Relaxed structures from a DFT study of interstitial H next to interstitial H in HfZrO4 (Pc); polar orthorhombic phase, Hf and Zr in alternate (001) planes

They can include metastable forms, forms that only their symmetry keeps from distorting, and reference structures, such as a clean host or a free molecule. Many lattices were held, and may come from another functional. Learned potentials proposed many of the starting structures, and made any amorphous part.

A supercell with the defect (2 H, 24 Hf, 96 O and 24 Zr atoms, charge -1, net moment 1 μB), relaxed in HSE06:
146
Lattice="-5.2731 -10.1022 5.0861 -5.25 5.0511 -10.1482 5.2808 -5.0511 -10.1641" pbc="T T T"
Zr -0.135 -1.187 -17.777
O -1.39 -4.861 -16.476
O -1.39 0.167 -16.506
O -0.697 -2.198 -15.954
Hf -2.43 -6.231 -15.229
Hf 0.202 -3.871 -15.211
Hf -2.421 -1.174 -15.222
O -3.795 -5.224 -13.958
O -3.804 -0.181 -13.96
O -1.161 0.228 -13.971
O -1.172 -4.869 -13.946
O -4.548 -7.915 -13.482
O -1.899 -7.242 -13.468
O -4.543 -2.872 -13.422
O 0.723 -2.858 -13.419
O -1.905 -2.173 -13.43
Zr -2.762 -8.931 -12.738
Zr -0.166 -6.251 -12.66
Zr -5.397 -6.245 -12.685
Zr -2.763 -3.874 -12.66
Zr 2.482 -3.857 -12.678
Zr -0.14 -1.165 -12.674
Zr -2.775 1.183 -12.685
O -4.019 -10.296 -11.43
O -1.398 -9.924 -11.426
O -4.071 -5.229 -11.391
O 1.214 -5.25 -11.407
O -1.451 -4.919 -11.378
O 3.863 -4.887 -11.43
O -4.05 -0.173 -11.408
O -1.438 0.125 -11.382
O -3.337 -7.895 -11.049
O -6.012 -7.277 -10.935
O -0.73 -7.268 -10.856
O -3.359 -2.839 -10.889
O -5.982 -2.192 -10.872
O -0.723 -2.238 -10.879
O -3.326 2.194 -10.871
O 1.944 -2.914 -10.843
Hf -2.434 -11.276 -10.158
Hf -5.036 -8.907 -10.204
Hf 0.188 -8.932 -10.155
Hf 2.822 -6.228 -10.158
Hf -2.52 -6.31 -10.064
Hf -5.075 -3.868 -10.129
Hf 0.174 -3.898 -10.139
Hf -2.454 -1.194 -10.131
Hf -5.074 1.178 -10.144
O -3.832 -10.264 -8.901
O -1.185 -9.94 -8.908
O 1.455 -5.24 -8.881
O -3.778 -5.115 -8.883
O -6.446 -4.879 -8.887
O -1.17 -4.887 -8.862
O 4.078 -4.874 -8.911
O -3.816 -0.167 -8.883
O -6.453 0.183 -8.881
O -1.178 0.188 -8.883
O -4.3 -7.64 -8.739
O -1.926 -12.282 -8.352
O 0.732 -7.93 -8.355
O 3.351 -7.235 -8.365
O -7.215 -7.202 -8.349
O -1.849 -7.25 -8.312
O 0.707 -2.874 -8.346
O -4.545 -2.827 -8.345
O -7.184 -2.178 -8.347
O -1.911 -2.169 -8.343
O -4.557 2.176 -8.343
Zr -0.149 -11.282 -7.618
Zr -2.807 -8.923 -7.598
Zr 2.488 -8.917 -7.615
Zr -5.399 -6.266 -7.588
Zr -0.125 -6.242 -7.601
Zr -8.034 -3.874 -7.609
Zr 2.487 -3.862 -7.613
Zr -2.762 -3.849 -7.59
Zr -5.413 -1.175 -7.597
Zr -0.138 -1.179 -7.607
Zr -2.78 1.19 -7.597
H -4.997 -8.845 -7.246
H -5.621 -8.32 -7.223
O -3.97 -10.429 -6.26
O 1.233 -10.285 -6.337
O -1.384 -9.913 -6.34
O -9.303 -5.232 -6.338
O -4.014 -5.233 -6.323
O 1.236 -5.226 -6.324
O -6.67 -4.855 -6.328
O -1.392 -4.864 -6.318
O -4.04 -0.176 -6.321
O -1.407 0.181 -6.33
O -0.722 -12.312 -5.827
O -3.362 -7.903 -5.821
O 1.917 -7.893 -5.81
O -0.71 -7.241 -5.771
O -8.611 -2.855 -5.802
O -3.353 -2.846 -5.779
O 1.904 -2.85 -5.803
O -5.978 -2.195 -5.799
O -0.722 -2.196 -5.794
O -3.348 2.19 -5.779
O -5.957 -7.161 -5.605
Hf 0.182 -13.981 -5.096
Hf -2.434 -11.297 -5.073
Hf -5.065 -8.944 -5.067
Hf 0.19 -8.927 -5.072
Hf -7.711 -6.223 -5.056
Hf -2.442 -6.221 -5.07
Hf -5.081 -3.879 -5.074
Hf 0.186 -3.874 -5.072
Hf -2.451 -1.167 -5.059
O -3.819 -10.273 -3.793
O -1.183 -9.933 -3.815
O -9.112 -5.239 -3.819
O -3.827 -5.229 -3.806
O -6.462 -4.862 -3.808
O -1.194 -4.877 -3.807
O -3.827 -0.175 -3.796
O -1.194 0.179 -3.811
O -1.932 -12.286 -3.273
O -4.56 -7.934 -3.258
O -1.934 -7.234 -3.273
O -4.567 -2.874 -3.26
O 0.702 -2.875 -3.27
O -1.929 -2.181 -3.269
O -7.229 -7.202 -3.208
Zr -2.783 -8.919 -2.519
Zr -5.425 -6.242 -2.54
Zr -0.153 -6.244 -2.531
Zr -2.792 -3.866 -2.529
Zr -0.154 -1.183 -2.538
O -1.421 -9.917 -1.255
O -4.051 -5.238 -1.254
O -1.422 -4.866 -1.253
O -4.049 -10.281 -1.246
O -3.358 -7.905 -0.711
O -5.988 -7.249 -0.712
O -3.359 -2.856 -0.719
O -0.719 -2.198 -0.72
Hf -2.452 -11.276 0.003
Hf -5.09 -8.922 0.016
Hf -2.457 -6.227 0.006
O -3.839 -10.278 1.262
O -3.831 -5.235 1.271
O -4.568 -7.922 1.808
